Relaxed point defects in CuInZn2Se4 (I-42m)

Each is one defect in a periodic cell, named by the atoms that it adds and removes. Nearby atoms may have rearranged, and its site needn't be the most stable one. Unless it was free, the lattice is the bulk crystal's, which may come from another functional.

Se in place of one In atom (Cu6In5Se25Zn12, charge +1), relaxed in r2SCAN:
48
Lattice="2.8673 -8.6018 -5.7484 2.8673 8.6018 -5.7484 8.6018 -2.8673 5.7484" pbc="T T T"
Zn 5.73 -2.865 -8.608
Se 4.225 -4.226 -7.219
Se 7.337 -1.57 -7.206
Se 4.167 1.577 -7.186
Cu 8.648 -2.925 -5.766
Se 5.725 -0.022 -5.759
In 5.733 -5.742 -5.738
Cu 2.875 -2.882 -5.727
Cu 8.591 2.867 -5.732
Se 4.216 -7.264 -4.261
Se 7.266 -4.233 -4.276
Se 12.997 -4.208 -4.258
Se 4.183 -1.533 -4.276
Se 9.975 -1.524 -4.28
Se 7.262 1.54 -4.288
Se 4.202 4.239 -4.284
Zn 5.753 -8.584 -2.876
Zn 2.886 -5.737 -2.869
Zn 8.613 -5.745 -2.874
Zn 5.762 -2.881 -2.887
Zn 11.468 -2.876 -2.859
Zn 2.846 0.04 -2.871
Zn 8.6 -0.039 -2.89
Zn 5.68 2.872 -2.884
Se 10.131 -10.13 -1.477
Se 7.098 -7.083 -1.468
Se 4.388 -4.369 -1.485
Se 10.118 -4.393 -1.467
Se 1.358 -1.352 -1.496
Se 7.07 -1.347 -1.489
Se 4.379 1.347 -1.477
Se 10.089 1.365 -1.516
Se 7.1 4.347 -1.516
In 8.621 -8.607 -0.008
In 2.87 -2.853 -0.002
In 8.587 -2.869 -0.014
Cu 0.016 -0.013 -0.001
Cu 5.728 0.001 0.001
Cu 11.419 0.052 -0.013
In 8.605 2.868 0.021
Se 10.123 -7.093 1.493
Se 7.079 -4.386 1.473
Se 4.385 -1.348 1.482
Se 10.096 -1.348 1.461
Se 7.084 1.343 1.473
Zn 8.605 -5.727 2.865
Zn 5.743 -2.858 2.871
Zn 8.599 0.001 2.876

Cu in place of one Se atom (Cu7In6Se23Zn12, charge +1), relaxed in r2SCAN:
48
Lattice="2.8673 -8.6018 -5.7484 2.8673 8.6018 -5.7484 8.6018 -2.8673 5.7484" pbc="T T T"
Zn 8.694 -0.056 -8.556
Zn 5.758 -2.956 -8.527
Se 7.25 -1.493 -7.213
Se 4.265 1.512 -7.247
Se 4.242 -4.282 -7.126
Cu 8.54 -2.923 -5.694
In 5.738 0.006 -5.689
In 11.419 -0.029 -5.728
Cu 8.568 2.847 -5.72
Cu 2.893 2.859 -5.75
In 5.725 5.708 -5.712
In 5.449 -6.01 -5.454
Se 7.143 -4.308 -4.29
Se 4.199 -1.517 -4.268
Se 9.902 -1.533 -4.251
Cu 3.843 -7.609 -4.169
Se 13.055 -4.192 -4.18
Se 7.222 1.534 -4.213
Se 4.222 4.198 -4.241
Zn 8.606 -5.705 -2.9
Zn 5.749 -2.861 -2.893
Zn 11.441 -2.844 -2.852
Zn 2.924 0.05 -2.86
Zn 8.599 5.722 -2.878
Zn 2.835 -5.635 -2.827
Zn 8.585 0.019 -2.836
Zn 5.69 2.858 -2.775
Se 10.113 -10.076 -1.5
Se 7.083 -7.065 -1.474
Se 4.397 -4.376 -1.47
Se 10.113 -4.376 -1.481
Se 1.398 -1.367 -1.496
Se 7.076 -1.352 -1.47
Se 10.14 1.36 -1.465
Se 4.308 1.384 -1.363
Se 7.092 4.402 -1.444
Cu 11.25 5.508 -0.22
Cu 11.462 -5.728 -0.021
In 8.606 -2.853 0.003
Cu 5.759 0.032 -0.005
In 8.642 2.898 0.01
Se 10.113 -7.095 1.44
Se 7.083 -4.39 1.47
Se 10.138 -1.353 1.473
Se 4.397 -1.333 1.45
Se 7.125 1.38 1.475
Zn 8.599 -5.738 2.865
Zn 8.664 0.057 2.866

Cu in place of one Se atom (Cu7In6Se23Zn12, charge +3), relaxed in r2SCAN:
48
Lattice="2.8673 -8.6018 -5.7484 2.8673 8.6018 -5.7484 8.6018 -2.8673 5.7484" pbc="T T T"
Zn 5.695 -2.925 -8.774
Zn 8.993 -0.338 -8.282
Zn 5.407 3.256 -8.303
Cu 5.459 -0.318 -8.193
Se 4.191 -4.16 -7.276
Se 7.233 -1.566 -7.212
Se 4.199 1.478 -7.247
In 6.127 -5.344 -6.133
Cu 2.913 -2.786 -5.783
Cu 8.609 -3.043 -5.65
In 5.785 0.049 -5.545
Se 12.951 -4.189 -4.373
Se 4.199 -1.493 -4.256
Se 9.908 -1.5 -4.33
Se 7.346 1.566 -4.263
Se 4.259 4.205 -4.31
Se 7.213 -4.237 -4.145
Zn 11.332 -2.886 -2.959
Zn 8.661 -5.785 -2.863
Zn 8.628 -0.004 -2.859
Zn 2.869 0.069 -2.893
Zn 5.808 2.886 -2.913
Zn 5.684 -2.791 -2.83
Se 10.123 -10.026 -1.527
Se 7.105 -7.067 -1.457
Se 10.116 -4.379 -1.49
Se 1.421 -1.338 -1.513
Se 7.102 -1.325 -1.488
Se 4.467 1.345 -1.51
Se 10.174 1.367 -1.542
Se 7.096 4.435 -1.518
Se 4.398 -4.367 -1.448
Cu 11.176 5.463 -0.386
In 8.56 2.807 -0.131
In 8.628 -8.591 0.036
Cu 5.771 -5.704 -0.004
In 2.882 -2.822 0.033
In 8.607 -2.844 -0.023
Cu 5.825 0.049 -0.011
Cu 11.421 0.077 0.019
Se 10.146 -7.013 1.414
Se 4.451 -1.31 1.422
Se 10.144 -1.343 1.433
Se 7.1 -4.353 1.451
Se 7.134 1.373 1.463
Zn 8.621 -5.669 2.826
Zn 5.789 -2.834 2.837
Zn 8.655 -0.006 2.8

Cu in place of one Se atom (Cu7In6Se23Zn12, charge -1), loosely relaxed in r2SCAN:
48
Lattice="2.8673 -8.6018 -5.7484 2.8673 8.6018 -5.7484 8.6018 -2.8673 5.7484" pbc="T T T"
Zn 5.846 -2.781 -8.551
Zn 8.192 0.438 -8.342
Zn 6.149 2.439 -8.327
Se 4.262 -4.142 -7.303
Se 7.319 -1.517 -7.062
Se 4.205 1.534 -7.06
In 5.181 -6.242 -5.815
In 5.715 -0.053 -5.65
In 11.488 -0.006 -5.703
Cu 2.859 2.957 -5.673
Cu 8.537 -3.027 -5.62
Se 7.035 -4.452 -4.389
Cu 3.724 -7.735 -4.302
Se 13.254 -3.932 -4.255
Se 4.2 -1.607 -4.266
Se 7.271 1.526 -4.258
Se 4.269 4.306 -4.256
Se 9.948 -1.552 -4.244
Zn 8.579 -5.669 -2.976
Zn 5.808 -2.962 -2.925
Zn 2.97 0.04 -2.932
Zn 5.761 2.901 -2.856
Zn 11.52 -2.791 -2.808
Zn 8.597 0.002 -2.849
Se 10.055 -9.979 -1.657
Se 1.436 -1.417 -1.626
Se 10.145 -4.4 -1.51
Se 7.074 -1.37 -1.482
Se 4.4 1.396 -1.529
Se 10.16 1.387 -1.489
Se 7.12 4.473 -1.493
Se 7.174 -7.033 -1.433
Se 4.438 -4.351 -1.396
Cu 11.428 -5.842 -0.004
In 8.629 -2.87 -0.027
In 2.93 -2.78 0.028
Cu 5.712 0.042 -0.017
In 8.766 3.065 -0.034
Cu 5.799 -5.72 0.053
Se 7.161 1.492 1.34
Se 10.285 -7.308 1.547
Se 7.134 -4.352 1.512
Se 10.115 -1.336 1.468
Se 4.244 -1.122 1.517
Zn 8.711 -5.853 2.76
Zn 5.642 -2.744 2.75
Zn 8.645 0.175 2.774
Cu 8.49 -2.94 5.237

Cu in place of one Se atom (Cu7In6Se23Zn12, charge -3), relaxed in r2SCAN:
48
Lattice="2.8673 -8.6018 -5.7484 2.8673 8.6018 -5.7484 8.6018 -2.8673 5.7484" pbc="T T T"
Se 5.088 -0.717 -9.945
Zn 5.837 -2.674 -8.609
Zn 8.277 0.441 -8.208
Zn 6.31 2.489 -8.197
Se 4.236 -4.161 -7.409
Se 4.241 1.587 -7.06
Se 7.351 -1.554 -6.999
In 5.16 -6.214 -5.849
In 11.56 -0.057 -5.664
In 5.714 -0.046 -5.692
In 5.666 5.854 -5.693
Cu 8.601 -3.116 -5.634
Cu 8.62 2.909 -5.639
Se 7.052 -4.475 -4.378
Se 4.185 -1.622 -4.334
Se 10.005 -1.622 -4.251
Se 7.236 1.499 -4.254
Se 4.157 4.286 -4.297
Cu 3.909 -7.617 -4.16
Zn 8.575 -5.792 -2.992
Zn 5.795 -2.962 -2.979
Zn 2.924 0.011 -3.004
Zn 11.509 2.691 -2.969
Zn 8.412 5.828 -2.954
Zn 11.705 -2.82 -2.889
Zn 8.67 -0.008 -2.871
Zn 5.708 2.931 -2.893
Se 1.401 -1.419 -1.687
Se 10.044 -10.054 -1.646
Se 10.17 -4.393 -1.597
Se 7.068 -1.391 -1.552
Se 4.337 1.37 -1.595
Se 10.048 1.424 -1.516
Se 7.086 4.376 -1.549
Se 7.215 -7.013 -1.289
Se 4.457 -4.232 -1.311
Cu 0.299 0.296 -0.518
Cu 11.402 -5.878 -0.079
In 8.613 -2.919 -0.096
Cu 5.54 -0.132 -0.135
Cu 11.356 0.101 -0.025
In 8.707 3.129 0.442
Se 10.067 -1.358 1.402
Se 6.863 1.203 1.354
Se 7.128 -4.321 1.52
Se 4.116 -1.137 1.548
Se 10.311 -7.292 1.558
Zn 8.52 0.133 2.718

Cu in place of one Se atom (Cu7In6Se23Zn12, charge +2, atomic moments summing to 0.6 μB), relaxed in r2SCAN:
48
Lattice="2.8673 -8.6018 -5.7484 2.8673 8.6018 -5.7484 8.6018 -2.8673 5.7484" pbc="T T T"
Zn 5.727 -2.976 -8.684
Zn 8.969 -0.261 -8.362
Zn 5.477 3.244 -8.361
Cu 5.525 -0.263 -8.217
Se 4.226 1.504 -7.265
Se 4.259 -4.217 -7.222
Se 7.273 -1.535 -7.226
Cu 2.936 -2.814 -5.828
Cu 8.653 -3.009 -5.655
In 5.531 -5.93 -5.597
In 5.795 0.045 -5.547
Se 7.185 -4.268 -4.298
Se 12.995 -4.21 -4.348
Se 4.218 -1.51 -4.278
Se 9.929 -1.482 -4.325
Se 4.266 4.222 -4.323
Se 7.301 1.607 -4.23
Zn 11.368 -2.885 -2.963
Zn 8.633 -5.681 -2.941
Zn 5.783 -2.838 -2.912
Zn 8.616 0.022 -2.876
Zn 2.943 0.082 -2.89
Zn 5.714 2.911 -2.829
Se 10.142 -10.028 -1.544
Se 7.128 -7.038 -1.484
Se 10.128 -4.367 -1.504
Se 4.433 -4.349 -1.469
Se 1.435 -1.328 -1.534
Se 7.103 -1.317 -1.507
Se 4.379 1.41 -1.457
Se 10.175 1.377 -1.544
Se 7.118 4.446 -1.524
Cu 11.215 5.488 -0.356
Cu 5.798 0.092 -0.066
In 8.565 2.825 -0.116
In 8.634 -8.589 0.003
Cu 5.763 -5.722 -0.004
In 2.891 -2.82 0.007
In 8.632 -2.818 -0.04
Cu 11.415 0.078 0.028
Se 10.147 -7.007 1.398
Se 7.117 -4.345 1.426
Se 4.465 -1.304 1.396
Se 7.124 1.386 1.448
Se 10.147 -1.337 1.45
Zn 8.626 -5.662 2.82
Zn 5.796 -2.836 2.82
Zn 8.685 0.077 2.825

Cu in place of one In atom (Cu7In5Se24Zn12, charge -2), relaxed in r2SCAN:
48
Lattice="2.8673 -8.6018 -5.7484 2.8673 8.6018 -5.7484 8.6018 -2.8673 5.7484" pbc="T T T"
Zn 5.822 -2.803 -8.552
Zn 8.534 -0.068 -8.557
Zn 5.67 2.807 -8.544
Se 4.224 -4.21 -7.225
Se 7.165 -1.422 -7.119
Se 4.314 1.415 -7.127
Cu 8.563 -2.843 -5.798
Cu 5.735 -0.005 -5.759
Cu 2.914 2.824 -5.793
In 5.732 5.703 -5.75
In 5.734 -5.738 -5.746
Cu 2.912 -2.824 -5.696
In 11.446 0 -5.725
Cu 8.551 2.821 -5.708
Cu 2.874 8.59 -5.738
Se 4.321 -1.418 -4.378
Se 7.145 1.416 -4.381
Se 4.22 -7.246 -4.262
Se 7.243 -4.212 -4.271
Se 12.984 -4.225 -4.255
Se 9.941 -1.526 -4.266
Se 4.207 4.218 -4.265
Zn 8.533 0.07 -2.954
Zn 5.793 2.803 -2.959
Zn 8.596 -5.719 -2.864
Zn 5.656 -2.803 -2.933
Zn 2.95 -0.068 -2.939
Zn 11.471 2.86 -2.875
Zn 8.597 5.729 -2.876
Zn 11.522 -2.786 -2.815
Se 10.115 -10.113 -1.473
Se 7.083 -7.092 -1.483
Se 4.391 -4.384 -1.489
Se 10.131 -4.383 -1.474
Se 1.368 -1.352 -1.489
Se 7.089 -1.354 -1.489
Se 10.114 1.334 -1.487
Se 4.383 1.361 -1.485
Se 7.077 4.369 -1.488
In 8.607 -2.858 -0.011
Cu 5.729 -0.003 -0.007
In 8.624 2.88 -0.01
Se 10.13 -7.093 1.478
Se 7.081 -4.388 1.464
Se 4.369 -1.355 1.479
Se 10.128 -1.363 1.479
Se 7.091 1.359 1.47
Zn 8.622 0 2.872

Cu in place of one In atom (Cu7In5Se24Zn12, charge -1, atomic moments summing to 0.9 μB), relaxed in r2SCAN:
48
Lattice="2.8673 -8.6018 -5.7484 2.8673 8.6018 -5.7484 8.6018 -2.8673 5.7484" pbc="T T T"
Zn 5.774 -2.801 -8.565
Zn 8.567 -0.038 -8.576
Zn 5.702 2.812 -8.564
Se 4.217 -4.21 -7.224
Se 7.161 -1.396 -7.141
Se 4.32 1.401 -7.14
In 5.735 -5.738 -5.75
Cu 8.554 -2.826 -5.805
Cu 2.921 2.809 -5.786
In 5.733 5.712 -5.756
Cu 2.913 -2.823 -5.69
Cu 5.743 0.007 -5.748
In 11.465 0.007 -5.739
Cu 8.553 2.818 -5.711
Cu 2.878 8.592 -5.744
Se 4.309 -1.407 -4.371
Se 7.179 1.406 -4.363
Se 4.225 -7.254 -4.267
Se 7.235 -4.204 -4.272
Se 12.977 -4.212 -4.268
Se 9.954 -1.522 -4.273
Se 4.209 4.223 -4.256
Zn 5.778 2.791 -2.951
Zn 8.597 -5.718 -2.868
Zn 5.663 -2.796 -2.922
Zn 2.927 -0.059 -2.924
Zn 8.557 0.043 -2.921
Zn 11.503 -2.81 -2.824
Se 10.119 -10.118 -1.477
Se 7.089 -7.081 -1.476
Se 4.392 -4.381 -1.487
Se 10.128 -4.387 -1.473
Se 1.362 -1.356 -1.489
Se 7.087 -1.352 -1.48
Se 10.13 1.329 -1.475
Se 4.379 1.353 -1.487
Se 7.063 4.373 -1.492
In 8.594 -2.872 -0.009
Cu 5.724 -0.005 -0.005
In 8.615 2.874 0.001
Se 10.137 -7.099 1.486
Se 7.075 -4.399 1.469
Se 4.369 -1.359 1.484
Se 10.117 -1.367 1.477
Se 7.082 1.356 1.469
Zn 8.61 -5.741 2.868
Zn 5.735 -2.872 2.87
Zn 8.611 0.002 2.871

Zn in place of one Se atom (Cu6In6Se23Zn13, charge +2), relaxed in r2SCAN:
48
Lattice="2.8673 -8.6018 -5.7484 2.8673 8.6018 -5.7484 8.6018 -2.8673 5.7484" pbc="T T T"
Zn 5.761 -2.93 -8.623
Zn 8.859 -0.225 -8.391
Zn 5.533 3.148 -8.406
Se 4.25 1.486 -7.26
Se 4.216 -4.219 -7.205
Se 7.23 -1.526 -7.219
Cu 2.887 -2.818 -5.787
Cu 2.907 2.871 -5.783
In 5.682 -5.783 -5.712
Cu 8.565 -2.918 -5.707
In 5.765 0.028 -5.697
In 11.452 -0.021 -5.712
Cu 8.596 2.86 -5.728
In 5.742 5.734 -5.711
Zn 3.906 -7.509 -4.353
Se 7.195 -4.253 -4.258
Se 4.221 -1.502 -4.291
Se 9.915 -1.524 -4.277
Se 4.239 4.205 -4.281
Se 13.023 -4.198 -4.227
Se 7.251 1.546 -4.243
Zn 8.629 -5.733 -2.906
Zn 11.42 -2.858 -2.887
Zn 5.743 -2.814 -2.887
Zn 8.602 0.025 -2.866
Zn 2.912 0.05 -2.913
Zn 5.733 2.891 -2.837
Se 10.133 -10.064 -1.505
Se 7.103 -7.062 -1.468
Se 4.421 -4.357 -1.465
Se 10.113 -4.376 -1.497
Se 1.419 -1.353 -1.514
Se 7.098 -1.331 -1.486
Se 10.154 1.363 -1.499
Se 7.1 4.413 -1.47
Se 4.374 1.362 -1.448
Cu 11.246 5.491 -0.244
In 8.62 -2.837 -0.02
Cu 5.787 0.05 -0.027
In 8.634 2.878 -0.036
Se 10.128 -7.043 1.421
Se 7.096 -4.362 1.447
Se 4.437 -1.321 1.432
Se 10.154 -1.334 1.439
Se 7.131 1.378 1.454
Zn 8.585 -5.707 2.844
Zn 8.661 0.036 2.823
Zn 5.753 -2.88 2.86

Zn in place of one Se atom (Cu6In6Se23Zn13, charge -2), loosely relaxed in r2SCAN:
48
Lattice="2.8673 -8.6018 -5.7484 2.8673 8.6018 -5.7484 8.6018 -2.8673 5.7484" pbc="T T T"
Zn 6.782 0.831 -9.588
Zn 5.781 -2.813 -8.626
Zn 8.55 -0.16 -8.394
Se 4.151 -4.115 -7.368
Se 4.343 1.586 -7.289
Se 7.273 -1.719 -6.988
In 5.739 0.004 -5.781
Cu 2.926 2.872 -5.806
In 4.839 -6.123 -5.664
Cu 8.622 2.875 -5.712
Cu 8.603 -3.12 -5.55
Se 13.185 -4.046 -4.367
Se 7.024 -4.449 -4.345
Se 9.963 -1.556 -4.26
Se 4.221 -1.516 -4.309
Se 7.232 1.533 -4.263
Se 4.254 4.259 -4.29
Zn 3.366 -5.571 -3.034
Zn 8.501 -5.718 -2.938
Zn 5.813 -2.9 -2.946
Zn 11.569 -2.822 -2.86
Zn 8.614 0.021 -2.891
Zn 2.964 0.063 -2.908
Zn 5.689 2.853 -2.806
Se 10.092 -4.354 -1.559
Se 1.429 -1.396 -1.616
Se 10.137 -10.081 -1.525
Se 7.07 -1.305 -1.509
Se 10.136 1.376 -1.494
Se 7.121 4.38 -1.47
Se 7.077 -7.113 -1.43
Se 4.242 1.474 -1.423
Se 4.469 -4.215 -1.341
Cu 0.31 0.173 -0.24
Cu 11.426 -5.716 -0.051
In 8.614 -2.826 -0.053
Cu 5.642 0.053 -0.101
In 8.622 -8.598 0.025
In 2.899 -2.736 0.066
In 8.676 2.934 0.058
Se 10.127 -1.322 1.426
Se 7.036 1.388 1.388
Se 10.151 -7.091 1.47
Se 7.122 -4.347 1.461
Se 4.429 -1.266 1.56
Zn 8.626 -5.758 2.811
Zn 8.577 0.09 2.78
Zn 5.744 -2.86 2.869

Zn in place of one Se atom (Cu6In6Se23Zn13, charge -4), relaxed in r2SCAN:
48
Lattice="2.8673 -8.6018 -5.7484 2.8673 8.6018 -5.7484 8.6018 -2.8673 5.7484" pbc="T T T"
Se 5.028 -0.67 -9.835
Zn 5.795 -2.67 -8.564
Se 4.239 -4.163 -7.356
Se 7.402 -1.62 -7.026
Se 4.147 1.672 -7.023
In 5.784 0.024 -5.871
Cu 8.575 2.88 -5.757
In 5.053 -6.295 -5.675
In 11.511 -0.005 -5.689
Cu 8.554 -3.176 -5.621
Se 7 -4.521 -4.357
Se 4.255 -1.525 -4.38
Se 9.985 -1.618 -4.294
Se 7.222 1.52 -4.291
Se 4.167 4.318 -4.254
Zn 3.945 -7.577 -3.729
Zn 5.838 -8.613 -2.96
Zn 2.933 -5.653 -2.97
Zn 5.741 -2.976 -2.984
Zn 2.968 0.011 -2.962
Zn 8.648 -0.014 -2.952
Zn 8.506 -5.822 -2.948
Zn 11.408 2.831 -2.884
Zn 5.709 2.911 -2.86
Zn 11.655 -2.721 -2.837
Zn 8.579 5.641 -2.82
Se 10.131 -4.357 -1.635
Se 1.43 -1.392 -1.599
Se 7.09 -1.403 -1.6
Se 10.101 -10.095 -1.517
Se 4.335 1.394 -1.542
Se 10.039 1.364 -1.545
Se 7.118 4.29 -1.457
Se 7.12 -7.12 -1.383
Se 4.361 -4.3 -1.424
Cu 0.389 0.31 -0.311
Cu 5.652 -0.069 -0.194
Cu 11.469 -5.72 -0.132
In 8.627 -2.879 -0.087
In 2.875 -2.804 0.062
Cu 11.303 0.126 0.078
In 8.828 3.018 0.47
Se 10.104 -6.969 1.443
Se 7.106 -4.369 1.433
Se 6.881 1.219 1.417
Se 4.511 -1.429 1.477
Se 10.033 -1.36 1.491
Zn 8.495 0.132 2.827

Zn in place of one Se atom (Cu6In6Se23Zn13, charge -1, atomic moments summing to 0.6 μB), loosely relaxed in r2SCAN:
48
Lattice="2.8673 -8.6018 -5.7484 2.8673 8.6018 -5.7484 8.6018 -2.8673 5.7484" pbc="T T T"
Zn 5.796 -2.79 -8.608
Zn 8.568 -0.115 -8.478
Zn 5.73 2.878 -8.498
Se 4.212 -4.138 -7.346
Se 4.146 1.525 -7.084
Se 7.287 -1.653 -7.03
In 5.142 -6.237 -5.949
In 5.756 -0.008 -5.737
In 11.476 0.005 -5.68
Cu 2.83 2.942 -5.667
Cu 8.533 -3.112 -5.558
Se 6.971 -4.522 -4.394
Se 13.19 -3.995 -4.325
Se 4.229 -1.568 -4.326
Se 7.28 1.536 -4.277
Se 4.262 4.297 -4.268
Se 9.941 -1.569 -4.246
Zn 4.026 -7.492 -3.872
Zn 8.494 -5.727 -2.955
Zn 5.78 -2.966 -2.974
Zn 2.982 0.014 -2.95
Zn 8.602 0.006 -2.868
Zn 5.751 2.893 -2.879
Zn 11.522 -2.843 -2.842
Se 10.082 -4.401 -1.553
Se 4.401 1.391 -1.551
Se 10.114 -10.009 -1.534
Se 7.077 -1.382 -1.532
Se 1.447 -1.344 -1.538
Se 10.134 1.392 -1.47
Se 7.119 4.422 -1.465
Se 7.115 -7.124 -1.444
Se 4.4 -4.339 -1.427
Cu 0.246 0.243 -0.231
Cu 11.447 -5.752 -0.066
Cu 5.749 0.041 -0.09
Cu 5.773 -5.727 0
In 8.633 -2.851 -0.047
In 2.949 -2.785 0.038
In 8.719 3.007 0.014
Se 7.099 1.456 1.356
Se 10.14 -7.061 1.501
Se 7.118 -4.358 1.468
Se 4.466 -1.277 1.505
Se 10.092 -1.338 1.493
Zn 8.571 0.141 2.788
Zn 8.624 -5.714 2.859
Zn 5.759 -2.842 2.857

Zn in place of one Se atom (Cu6In6Se23Zn13, charge -3, atomic moments summing to 0.6 μB), relaxed in r2SCAN:
48
Lattice="2.8673 -8.6018 -5.7484 2.8673 8.6018 -5.7484 8.6018 -2.8673 5.7484" pbc="T T T"
Se 5.049 -0.712 -9.9
Zn 5.811 -2.701 -8.603
Zn 8.639 0.023 -8.45
Se 4.23 -4.168 -7.378
Se 4.153 1.624 -7.054
Se 7.37 -1.623 -7.016
In 5.129 -6.26 -5.818
In 5.77 0.013 -5.814
In 11.525 -0.032 -5.679
Cu 8.596 2.894 -5.712
In 5.705 5.808 -5.69
Cu 8.582 -3.17 -5.619
Se 7.005 -4.513 -4.382
Se 4.236 -1.553 -4.374
Se 9.985 -1.62 -4.285
Se 7.234 1.516 -4.282
Se 4.168 4.282 -4.277
Zn 3.953 -7.542 -3.811
Zn 8.523 -5.809 -2.982
Zn 5.77 -2.964 -2.994
Zn 2.948 0.009 -2.988
Zn 11.661 -2.783 -2.887
Zn 8.654 -0.008 -2.924
Zn 11.434 2.817 -2.9
Zn 5.724 2.916 -2.867
Zn 8.531 5.698 -2.869
Zn 2.945 -5.685 -2.747
Se 10.138 -4.378 -1.634
Se 1.421 -1.377 -1.608
Se 7.081 -1.398 -1.586
Se 4.349 1.37 -1.569
Se 10.087 -10.088 -1.546
Se 10.042 1.39 -1.539
Se 7.117 4.318 -1.483
Se 4.403 -4.27 -1.381
Se 7.157 -7.074 -1.342
Cu 0.397 0.363 -0.334
Cu 5.624 -0.099 -0.169
Cu 11.449 -5.76 -0.122
In 8.631 -2.883 -0.102
Cu 11.314 0.118 0.032
In 8.78 3.035 0.456
Se 6.874 1.209 1.398
Se 10.171 -7.066 1.489
Se 7.117 -4.342 1.455
Se 10.045 -1.355 1.458
Se 4.365 -1.328 1.509
Zn 8.493 0.118 2.791

Zn in place of one Cu atom (Cu5In6Se24Zn13, charge +1), relaxed in r2SCAN:
48
Lattice="2.8673 -8.6018 -5.7484 2.8673 8.6018 -5.7484 8.6018 -2.8673 5.7484" pbc="T T T"
Zn 5.764 -2.877 -8.605
Zn 8.623 -0.034 -8.599
Zn 5.699 2.897 -8.597
Se 4.216 -4.205 -7.229
Se 7.243 -1.513 -7.218
Se 4.219 1.514 -7.223
In 5.766 -5.702 -5.784
Cu 8.585 -2.879 -5.752
Cu 8.587 2.856 -5.76
In 5.731 0.004 -5.737
In 11.43 0.028 -5.711
In 5.757 5.7 -5.709
Se 4.24 -7.222 -4.255
Se 7.241 -4.216 -4.264
Se 12.957 -4.236 -4.263
Se 4.21 -1.518 -4.275
Se 9.934 -1.526 -4.281
Se 7.249 1.515 -4.271
Se 4.206 4.206 -4.273
Zn 8.603 -5.727 -2.877
Zn 5.73 -2.852 -2.87
Zn 11.441 -2.83 -2.852
Zn 2.89 0.031 -2.904
Zn 8.59 -0.006 -2.876
Zn 5.732 2.858 -2.88
Zn 11.424 2.85 -2.891
Zn 8.592 5.699 -2.886
Se 10.1 -10.085 -1.492
Se 7.085 -7.085 -1.487
Se 4.38 -4.38 -1.483
Se 10.117 -4.379 -1.485
Se 1.379 -1.378 -1.497
Se 7.084 -1.349 -1.476
Se 4.393 1.343 -1.473
Se 10.114 1.336 -1.479
Se 7.072 4.383 -1.48
Cu 11.466 -5.72 -0.008
In 8.597 -2.865 -0.01
Zn 0.007 0 -0.005
Cu 5.75 0 0.004
Cu 11.468 -0.008 -0.007
In 8.575 2.84 -0.041
Se 10.116 -7.066 1.473
Se 7.076 -4.39 1.459
Se 4.399 -1.352 1.479
Se 10.115 -1.354 1.465
Se 7.086 1.355 1.477
Zn 8.637 0.026 2.839

Zn in place of one In atom (Cu6In5Se24Zn13, charge -1), relaxed in r2SCAN:
48
Lattice="2.8673 -8.6018 -5.7484 2.8673 8.6018 -5.7484 8.6018 -2.8673 5.7484" pbc="T T T"
Zn 5.777 -2.819 -8.572
Zn 8.563 -0.035 -8.566
Zn 5.712 2.822 -8.576
Se 4.223 -4.22 -7.231
Se 7.185 -1.445 -7.14
Se 4.297 1.449 -7.146
Cu 8.585 -2.852 -5.774
Zn 5.735 0 -5.75
Cu 2.899 2.844 -5.768
In 5.737 -5.737 -5.748
Cu 2.897 -2.846 -5.726
In 11.464 0 -5.73
Cu 8.56 2.841 -5.728
In 5.731 5.721 -5.75
Cu 2.876 8.587 -5.747
Se 4.292 -1.445 -4.358
Se 4.225 -7.259 -4.268
Se 7.252 -4.218 -4.273
Se 12.982 -4.222 -4.264
Se 9.959 -1.525 -4.262
Se 7.171 1.445 -4.348
Se 4.207 4.23 -4.262
Zn 8.6 -5.728 -2.867
Zn 5.697 -2.825 -2.927
Zn 2.914 -0.035 -2.934
Zn 8.557 0.035 -2.927
Zn 5.761 2.829 -2.927
Zn 11.469 2.861 -2.877
Zn 8.599 5.73 -2.876
Zn 11.513 -2.819 -2.825
Se 10.116 -10.119 -1.474
Se 7.089 -7.087 -1.471
Se 4.391 -4.372 -1.493
Se 10.126 -4.382 -1.475
Se 7.084 -1.353 -1.485
Se 1.369 -1.35 -1.498
Se 10.112 1.334 -1.489
Se 4.377 1.353 -1.488
Se 7.078 4.37 -1.489
In 8.597 -2.868 -0.006
Cu 5.723 -0.003 -0.002
In 8.614 2.872 -0.009
Se 10.135 -7.094 1.486
Se 7.075 -4.393 1.468
Se 4.366 -1.351 1.488
Se 10.116 -1.357 1.469
Se 7.086 1.353 1.47
Zn 8.608 -0.005 2.869

In in place of one Se atom (Cu6In7Se23Zn12, charge +1), loosely relaxed in r2SCAN:
48
Lattice="2.8673 -8.6018 -5.7484 2.8673 8.6018 -5.7484 8.6018 -2.8673 5.7484" pbc="T T T"
Zn 5.796 -2.842 -8.638
Zn 8.736 -0.225 -8.297
Zn 5.503 2.997 -8.287
Se 4.233 -4.117 -7.327
Se 7.245 -1.627 -7.076
Se 4.114 1.472 -7.084
In 5.528 -5.91 -5.892
Cu 8.619 -3 -5.65
In 5.758 -0.004 -5.674
In 11.469 -0.006 -5.682
Se 7.143 -4.341 -4.348
Se 13.041 -4.143 -4.266
Se 4.211 -1.546 -4.289
Se 9.944 -1.54 -4.253
Se 7.306 1.537 -4.283
Se 4.259 4.259 -4.288
In 3.996 -7.494 -4.116
Zn 8.578 -5.707 -2.959
Zn 5.775 -2.901 -2.956
Zn 8.598 0.001 -2.86
Zn 2.969 0.067 -2.928
Zn 5.803 2.915 -2.901
Zn 11.443 -2.869 -2.848
Se 4.468 1.4 -1.573
Se 10.13 -10.007 -1.53
Se 7.132 -7.084 -1.461
Se 4.408 -4.375 -1.463
Se 10.096 -4.414 -1.502
Se 7.075 -1.371 -1.507
Se 1.441 -1.328 -1.53
Se 10.143 1.38 -1.499
Se 7.132 4.452 -1.506
Cu 11.237 5.518 -0.317
Cu 5.767 0.051 -0.075
Cu 5.777 -5.73 -0.009
Cu 11.48 -5.735 -0.042
In 2.908 -2.832 0.024
In 8.629 -2.842 -0.036
In 8.628 2.913 -0.042
Cu 11.415 0.073 0.063
Se 7.101 1.401 1.404
Se 10.188 -7.101 1.489
Se 7.109 -4.352 1.457
Se 10.107 -1.339 1.482
Se 4.387 -1.235 1.452
Zn 5.761 -2.811 2.829
Zn 8.644 0.12 2.807
Zn 8.618 -5.709 2.853
